Relaxed structures: amorphous Nb35Ti13Te52 oxide

A learned potential made each cell by melting and quenching, and DFT then relaxed it at 0 K.

A cell of the glass, with its volume free (Nb12O70Te16Ti4), relaxed in r2SCAN+rVV10:
102
Lattice="11.3858 0 0 0 11.3858 0 0 0 11.3858" pbc="T T T"
O 4.42 9.01 0.318
O 5.384 4.244 0.457
O 7.676 5.876 0.529
O 11.225 0.751 0.576
Te 6.396 0.073 0.671
O 4.89 1.515 0.745
O 8.314 10.626 0.847
O 2.053 7.577 0.922
Nb 10.178 10.678 1.038
O 9.758 7.156 1.103
Te 2.819 9.298 1.227
O 0.966 5.125 1.352
O 2.422 0.742 1.519
Nb 10.805 3.642 1.531
Te 2.766 5.593 1.489
O 9.343 2.445 1.936
Te 5.134 3.019 1.881
O 11.261 9.329 1.934
O 3.29 3.504 2.019
Te 11.084 7.474 2.355
O 7.174 7.788 2.414
O 9.883 4.967 2.518
Nb 8.301 6.188 2.496
O 0.626 2.714 2.631
O 7.058 0.945 2.664
O 6.835 5.081 2.946
O 9.865 11.361 2.928
O 5.218 9.464 3.185
Nb 2.08 1.56 3.268
O 2.817 6.126 3.271
Nb 8.63 1.469 3.394
Te 7.071 9.416 3.437
O 9.564 7.628 3.59
O 4.019 1.446 3.817
O 1.337 0.223 4.096
Te 5.004 7.416 4.215
O 8.17 2.995 4.472
O 5.001 3.981 4.472
Te 1.18 4.829 4.696
O 8.309 5.803 4.685
O 2.299 2.978 4.802
O 10.429 1.488 4.875
Nb 6.861 4.263 4.929
O 0.013 6.452 5.016
O 6.595 8.369 4.991
O 8.367 11.313 4.977
Te 10.247 10.963 5.149
Ti 4.086 2.546 5.229
O 3.597 8.16 5.2
Ti 9.685 6.718 5.563
O 11.201 3.932 5.718
O 5.992 2.213 5.755
O 5.208 6.232 5.756
O 2.335 5.341 6.085
O 9.08 8.398 6.278
Ti 3.249 6.894 6.568
Te 10.621 2.436 6.742
O 6.944 4.561 6.713
O 3.738 1.393 6.83
O 0.955 1.627 6.858
O 10.316 0.093 7.015
Te 6.194 0.896 7.08
O 9.83 5.901 7.23
O 1.801 7.81 7.189
O 7.954 1.416 7.493
O 4.471 4.303 7.702
Ti 5.78 5.784 7.673
O 7.27 6.782 7.939
Nb 8.091 8.514 7.886
O 2.543 10.41 7.864
Nb 2.332 0.986 8.045
O 4.335 7.043 7.995
O 6.282 9.267 7.963
O 0.007 9.439 8.198
O 11.222 3.511 8.46
O 2.323 3.011 8.623
O 8.606 10.19 8.604
O 5.836 1.84 8.705
Te 1.688 8.912 8.698
Nb 10.298 10.966 9.01
Te 9.633 5.905 9.123
O 9.367 7.776 9.169
O 0.727 0.497 9.331
Nb 7.785 2.024 9.434
Te 3.998 3.711 9.414
O 8.044 3.727 9.415
O 9.558 1.247 9.531
O 0.126 5.958 9.528
Te 5.227 9.183 9.601
O 5.706 5.392 9.655
O 3.136 0.899 9.827
Nb 0.877 4.111 9.817
O 2.685 5.045 9.972
O 6.117 10.777 10.175
O 6.482 7.954 10.321
O 10.417 10.014 10.638
O 1.505 2.736 11.111
O 10.671 3.925 11.087
Nb 1.718 0.86 11.15
O 1.915 10.149 11.188
O 7.305 1.514 11.255
Te 5.916 6.201 11.364

A cell of the glass, with its volume free (Nb10O67Te17Ti4), relaxed in r2SCAN+rVV10:
98
Lattice="11.5276 0 0 0 11.5276 0 0 0 11.5276" pbc="T T T"
O 10.275 9.849 0.122
O 2.672 5.769 0.199
O 11.404 7.234 0.166
O 3.345 11.074 0.329
Nb 8.359 2.869 0.448
Te 3.915 7.466 0.529
O 11.288 4.8 0.551
O 1.445 1.605 0.824
Ti 0.195 8.96 0.799
Te 9.767 5.866 0.912
O 2.357 8.301 1.261
O 8.163 1.437 1.401
O 6.293 3.882 1.486
O 4.724 8.982 1.507
O 9.035 4.215 1.688
O 1.187 10.332 1.798
O 4.482 6.296 1.933
Nb 3.216 10.125 2.103
O 10.52 8.638 2.363
Te 8.986 9.753 2.406
Te 0.778 0.803 2.52
Te 4.793 3.741 2.603
O 7.105 6.881 2.577
O 4.865 11.057 2.913
O 2.585 0.43 2.965
O 0.88 2.685 3.162
O 5.631 2.191 3.385
O 9.67 11.1 3.442
Te 5.569 6.88 3.63
O 3.064 9.153 3.812
O 5.476 4.939 3.946
O 8.278 8.855 3.953
Te 4.654 0.755 4.33
Te 8.209 3.13 4.343
Te 8.608 6.971 4.26
O 9.577 1.899 4.449
O 3.36 3.093 4.496
Te 1.629 3.74 4.523
O 0.515 0.182 4.798
O 6.374 0.22 5.082
O 6.957 6.763 5.15
O 1.945 6.961 5.098
Nb 10.302 0.196 5.334
O 9.059 4.491 5.41
Te 2.575 8.911 5.599
O 9.502 7.429 5.86
O 7.448 2.675 6.028
O 0.836 2.949 6.011
Te 0.375 6.39 6.007
O 3.199 10.849 6.024
O 9.999 10.026 6.06
O 4.251 8.303 6.24
Te 6.611 0.524 7.025
O 10.233 1.043 6.981
O 5.069 1.598 6.953
Te 1.958 0.353 7.095
O 0.205 7.906 7.12
O 1.29 5.343 7.237
Ti 9.758 8.659 7.311
O 5.758 10.336 7.268
Nb 8.628 3.813 7.361
O 2.764 2.927 7.819
O 1.019 10.404 7.771
Ti 1.057 3.561 7.939
O 10.413 3.793 7.924
Nb 4.945 8.877 8.091
O 8.451 9.652 8.208
O 7.614 4.963 8.309
O 9.039 7.069 8.292
O 8.348 2.251 8.377
O 6.162 7.561 8.503
O 3.153 0.347 8.56
Ti 4.191 2.122 8.601
O 3.08 8.731 8.558
O 0.516 1.892 8.769
Nb 10.154 1.702 8.967
O 5.04 3.69 9.024
Nb 1.164 8.795 8.981
O 10.665 8.953 9.056
O 5.806 0.826 9.196
Nb 7.731 6.668 9.475
O 1.234 6.977 9.514
O 10.033 0 9.562
O 1.173 4.268 9.691
O 5.213 9.727 9.898
Nb 9.117 9.808 10.005
O 3.562 1.931 10.526
O 6.192 5.789 10.581
O 8.163 8.186 10.577
O 1.185 9.504 10.648
O 9.737 2.478 10.715
O 6.895 3.002 10.714
O 7.661 10.927 10.666
Te 5.824 11.295 10.747
Te 2.177 0.681 10.836
Te 5.378 4.139 10.848
O 8.937 5.552 10.782
Nb 1.062 5.668 10.873

A cell of the glass, with its volume free (Nb12O70Te16Ti4), relaxed in r2SCAN+rVV10:
102
Lattice="11.4001 0 0 0 11.4001 0 0 0 11.4001" pbc="T T T"
O 6.617 3.354 0.006
O 8.624 5.193 0.01
Te 0.96 4.514 0.07
Te 4.17 7.053 0.081
O 9.777 9.047 0.322
O 4.86 10.067 0.342
Nb 4.654 2.281 0.525
O 7.925 10.585 0.508
O 10.603 0.23 0.95
O 3.52 0.907 0.925
O 2.057 3.158 0.861
Te 6.986 4.926 0.996
Ti 6.221 11.079 1.015
Te 11.311 8.199 1.165
Nb 3.132 10.256 1.265
O 7.776 7.707 1.5
O 2.986 8.366 1.629
O 6.065 1.309 1.873
O 4.47 6.292 1.965
O 4.775 3.391 2.062
Nb 8.387 9.229 2.072
O 0.265 4.312 2.165
O 1.441 10.626 2.314
O 10.624 6.937 2.44
O 7.525 3.781 2.469
O 6.654 10.127 2.532
O 10.47 9.438 2.573
Nb 11.158 11.343 2.726
O 1.813 6.194 2.802
O 0.427 1.747 2.925
Te 1.636 3.155 2.904
O 4.076 10.49 2.886
O 9.192 0.185 3.321
Te 3.36 7.101 3.324
Nb 6.195 2.703 3.399
Nb 11.391 5.762 3.766
O 8.423 8.796 4
Ti 5.276 10.512 4.26
O 5.067 1.216 4.369
O 9.628 5.317 4.417
O 7.604 1.964 4.468
O 0.733 3.989 4.55
O 5.616 8.68 4.642
O 5.682 3.915 4.712
O 3.59 5.666 4.713
O 11.279 11.079 4.807
Te 8.677 0.576 5.093
O 7.049 10.786 5.108
O 2.188 0.806 5.173
O 0.636 6.718 5.165
O 9.939 2.325 5.395
O 7.486 6.74 5.468
Nb 7.317 8.668 5.451
Te 1.501 10.424 5.52
O 4.084 10.588 5.612
Ti 3.92 1.144 5.799
Ti 4.41 4.608 5.893
O 3.551 2.955 6.015
Te 8.675 5.402 6.053
Te 0.171 2.657 6.208
O 11.311 8.859 6.363
O 5.597 5.702 6.836
O 9.726 6.75 6.753
O 8.53 9.157 6.851
O 10.972 4.25 7.085
Te 0.216 7.194 7.247
O 5.891 9.441 7.309
O 1.343 10.948 7.328
Te 3.823 8.32 7.544
O 4.631 0.842 7.561
Te 9.962 9.901 7.819
O 3.718 4.689 8.02
O 11.029 1.959 8.089
O 1.98 8.245 8.102
O 7.12 0.936 8.272
Te 5.596 10.893 8.513
O 3.709 9.932 8.615
Te 2.974 3.097 8.728
Nb 5.763 5.488 8.715
O 10.589 8.263 8.674
O 6.103 3.575 8.762
O 7.491 6.009 8.805
O 8.688 3.304 8.948
O 4.615 7.279 8.898
Nb 10.502 3.51 9.03
O 10.265 5.515 9.185
O 8.753 10.098 9.321
Nb 1.738 10.694 9.306
O 1.421 3.956 9.456
Nb 7.174 2.221 9.608
O 2.325 0.893 9.652
O 11.234 10.827 9.741
Te 9.214 6.672 10.229
O 3.934 3.171 10.353
O 8.767 1.278 10.478
O 5.887 1.114 10.73
O 5.425 5.693 10.756
Nb 9.573 11.07 10.816
O 10.901 3.326 10.903
O 2.155 9.885 10.976
O 2.664 6.112 11.105
O 10.865 6.783 11.266

A cell of the glass, with its volume free (Nb10O67Te17Ti4), relaxed in r2SCAN+rVV10:
98
Lattice="11.3106 0 0 0 11.3106 0 0 0 11.3106" pbc="T T T"
O 2.287 2.215 0.024
O 2.549 8.195 0.009
Nb 4.783 4.698 0.187
O 0.226 10.469 0.222
O 0.077 7.546 0.374
O 0.416 5.03 0.738
Te 5.095 8.12 0.783
Te 8.154 9.413 0.846
Nb 3.697 1.15 1.011
O 4.588 3.121 1.036
Ti 1.56 9.46 0.966
O 2.75 10.818 1.04
Nb 8.686 1.278 1.143
O 4.751 6.268 1.335
Nb 10.218 6.214 1.449
O 8.992 3.435 1.569
O 6.832 8.037 1.673
Te 0.55 3.56 2.013
O 7.895 10.83 2.035
O 5.021 0.473 2.259
Te 7.252 3.852 2.271
O 7.289 1.914 2.484
O 8.305 5.765 2.482
O 10.013 1.135 2.584
O 10.082 7.586 2.635
O 2.758 1.856 2.665
O 1.433 8.916 2.676
O 2.127 4.357 2.802
O 10.799 4.877 2.991
O 4.651 3.962 3.8
Te 5.869 0.496 3.924
O 0.208 2.771 4.034
Te 8.253 6.896 4.023
Te 3.011 3.091 4.052
O 7.207 3.892 4.129
O 5.478 9.931 4.187
O 0.447 10.994 4.194
Nb 10.346 1.01 4.418
Te 1.004 9.225 4.549
O 6.524 6.363 4.578
O 2.84 9.813 4.721
Ti 10.397 4.117 4.79
Te 4.27 8.508 4.844
O 4.314 1.217 4.874
O 8.947 11.292 4.928
O 9.295 5.666 5.005
O 9.258 2.682 5.268
Ti 5.865 4.661 5.283
O 2.521 7.479 5.666
O 4.638 6.068 6.021
O 6.416 1.773 6.205
O 0.09 4.476 6.239
O 11.153 1.248 6.344
O 4.527 3.565 6.413
O 7.155 4.312 6.543
O 4.801 8.937 6.597
O 0.867 9.865 6.73
Te 7.799 10.492 6.651
O 2.581 0.951 6.823
Te 2.972 6.08 6.842
O 11.242 7.33 6.814
O 9.268 9.335 6.772
Nb 4.374 1.791 6.914
Nb 7.953 2.623 6.879
Nb 0.909 0.36 7.447
O 8.47 0.69 7.527
Te 10.213 5.277 7.645
Nb 10.829 8.718 7.847
O 9.532 3.448 7.932
O 5.192 0.537 8.02
O 6.675 7.273 8.13
O 3.56 7.151 8.293
O 6.931 9.779 8.341
Nb 5.192 8.305 8.425
O 3.525 2.518 8.659
O 7.099 2.73 8.696
O 10.824 10.699 8.701
O 0.172 5.337 8.997
O 8.222 5.391 8.962
O 9.538 7.768 8.998
O 0.983 1.287 9.216
O 0.883 8.337 9.224
O 4.715 9.829 9.474
Te 2.023 3.005 9.645
Te 6.066 11.24 9.645
Te 7.985 7.045 9.779
Te 8.056 3.546 10.08
O 3.376 4.653 10.349
Ti 10.709 0.221 10.383
Te 1.348 6.935 10.389
O 5.331 7.381 10.366
O 6.466 4.56 10.639
O 4.657 0.777 10.785
O 8.934 11.008 11.043
O 10.198 1.783 11.217
O 7.415 2.04 11.206
O 6.526 9.727 11.208
O 9.047 6.195 11.306

A cell of the glass, with its volume free (Nb12O70Te16Ti4), relaxed in r2SCAN+rVV10:
102
Lattice="11.4279 0 0 0 11.4279 0 0 0 11.4279" pbc="T T T"
O 4.265 9.215 0.007
O 8.69 4.028 0.306
O 0.093 8.459 0.257
O 6.08 3.897 0.519
Nb 1.702 4.898 0.506
O 1.864 2.127 0.59
O 11.315 4.31 0.968
O 9.315 10.517 1.04
O 3.685 0.143 1.181
Te 4.371 3.39 1.369
O 7.295 6.249 1.688
O 2.229 9.102 1.725
Te 1.906 0.669 1.756
Te 7.537 4.385 1.802
O 4.283 7.056 1.844
Te 4.078 8.963 2.029
O 2.759 4.46 2.065
Nb 0.594 7.99 2.099
O 7.569 8.96 2.137
O 1.014 6.254 2.153
Te 7.83 10.891 2.248
O 10.164 8.039 2.562
O 5.116 4.706 2.695
O 9.389 5.41 2.709
Ti 8.413 7.415 2.694
O 9.174 0.819 2.826
O 2.654 1.586 3.188
O 5.816 2.035 3.159
Te 10.834 4.46 3.494
Te 3.942 6.043 3.506
O 0.302 1.329 3.804
O 3.577 8.318 3.905
O 0.946 8.396 3.995
O 9.686 3.072 4.233
O 7.776 10.624 4.241
O 10.647 10.406 4.296
Te 10.024 0.918 4.53
O 8.073 7.769 4.454
O 5.403 6.553 4.609
O 2.229 10.807 4.754
Nb 5.617 2.089 4.899
O 7.593 5.041 5.037
O 10.798 5.546 4.993
Nb 1.939 1.11 5.119
Te 10.698 8.742 5.185
O 5.245 0.263 5.342
O 3.49 2.27 5.396
O 5.118 3.968 5.402
O 7.425 2.335 5.484
Nb 2.499 8.737 5.482
Te 7.369 9.26 5.552
Nb 6.153 5.554 6.132
O 2.654 7.103 6.066
Te 8.578 3.701 6.222
O 2.068 4.429 6.171
O 0.558 1.572 6.381
O 0.682 9.112 6.413
O 9.027 9.429 6.412
O 3.989 9.46 6.561
Nb 3.574 3.743 6.837
Te 0.434 5.881 6.904
O 2.855 0.444 7.07
Nb 4.537 11.178 7.054
O 9.449 2.044 7.195
O 6.478 7.181 7.212
O 10.062 6.557 7.348
O 6.753 10.737 7.303
O 7.113 4.259 7.4
O 4.608 5.238 7.433
O 5.102 2.009 7.502
O 11.246 4.179 7.549
Ti 11.055 2.415 7.858
O 3.018 3.181 8.565
O 1.152 6.434 8.653
Te 5.732 7.241 9.034
Te 9.192 7.247 8.99
O 4.842 10.847 8.961
Te 1.216 10.94 8.997
O 0.912 1.588 9.086
O 7.072 1.345 9.248
Te 5.755 2.667 9.181
O 10.773 8.396 9.25
Nb 7.086 10.776 9.162
O 6.66 8.87 9.36
O 2.033 9.135 9.443
O 10.103 2.72 9.646
O 8.864 10.479 9.57
O 6.999 6.154 9.747
O 10.048 5.81 9.939
Ti 1.053 7.715 9.911
O 2.578 0.238 10.129
Ti 2.333 2.41 10.066
O 1.036 3.919 10.315
O 4.496 1.766 10.368
O 0.011 10.83 10.442
Nb 10.319 4.119 10.734
O 8.926 8.082 10.913
Nb 4.447 11.009 10.878
Nb 9.976 9.599 10.978
O 6.292 11.056 11.068
O 3.424 4.057 11.164
O 1.91 6.564 11.174

A cell of the glass, with its volume free (Nb10O67Te16Ti5), relaxed in r2SCAN+rVV10:
98
Lattice="11.2843 0 0 0 11.2843 0 0 0 11.2843" pbc="T T T"
O 0.973 4.675 0.051
O 0.196 9.817 0.104
O 7.682 4.648 0.155
Te 1.311 8.268 0.16
O 7.615 0.517 0.462
Te 9.425 5.24 0.599
Nb 4.217 5.045 0.795
Te 0.766 0.465 0.877
O 10.141 0.531 1.013
O 3.153 3.341 0.997
O 5.584 6.632 0.973
O 2.67 8.853 1.323
O 5.62 9.293 1.379
O 8.581 9.421 1.381
O 0.619 2.295 1.546
O 8.304 6.663 1.481
Te 4.132 10.424 1.494
Te 1.514 3.995 1.713
O 2.927 5.758 1.873
O 0.258 7.878 1.895
O 5.522 4.376 2.068
O 5.218 0.599 2.404
Nb 6.923 5.651 2.39
O 8.359 4.404 2.937
Te 7.806 9.226 3.267
O 3.745 10.006 3.321
Nb 11.216 8.398 3.625
O 11.115 10.26 3.59
O 8.542 10.894 3.577
O 9.302 8.148 3.684
O 6.475 6.632 3.787
Te 3.619 7.966 3.906
O 9.142 2.091 4.062
O 11.219 6.37 4.238
Nb 5.114 0.737 4.342
O 3.225 1.444 4.252
O 1.841 8.285 4.324
Ti 10.003 0.436 4.38
O 0.44 1.382 4.522
Te 9.356 3.887 4.466
O 6.166 10.484 4.634
O 6.073 2.154 5.015
O 3.527 6.087 5.11
Te 1.927 0.597 5.342
O 7.868 4.157 5.541
O 4.331 8.645 5.477
O 1.378 4.446 5.59
O 7.561 8.836 5.62
O 10.925 8.588 5.834
Te 3.252 4.501 6.036
Te 0.598 6.247 5.971
O 9.63 0.103 6.059
O 4.503 0.067 6.172
Ti 5.735 9.594 6.292
Te 7.452 7.078 6.406
Ti 6.818 2.95 6.618
O 2.031 1.909 6.703
O 10.248 5.64 6.66
O 8.197 2.076 7.302
O 6.002 7.864 7.277
O 1.942 9 7.318
Nb 11.26 9.257 7.497
O 6.772 10.862 7.542
Ti 8.581 0.021 7.635
O 5.337 2.124 7.589
O 6.288 4.468 7.666
O 2.946 5.228 7.741
O 0.529 11.164 7.787
O 8.537 7.235 7.934
O 4.539 9.735 8.034
O 9.481 9.828 8.123
Nb 4.837 0.486 8.207
O 11.026 2.55 8.241
Nb 1.289 1.404 8.525
Ti 9.972 6.212 8.59
O 11.112 7.744 8.575
Te 3.299 8.39 8.557
O 3.093 0.591 8.728
O 8.702 4.56 8.779
O 0.365 5.256 8.82
Nb 9.4 2.736 9.179
O 9.102 0.802 9.309
O 2.284 3.021 9.306
Nb 6.72 4.676 9.5
Nb 1.993 4.781 9.512
O 6.356 6.462 9.739
O 7.319 2.626 9.786
O 2.221 9.248 9.873
O 5.463 0.668 10.112
O 4.578 8.492 10.342
O 0.831 0.988 10.38
O 9.716 6.396 10.447
O 5.277 3.944 10.521
O 3.325 5.784 10.456
O 9.89 3.286 10.819
Te 6.198 8 11.028
Te 6.349 1.894 11.235
Te 9.036 10.598 11.278
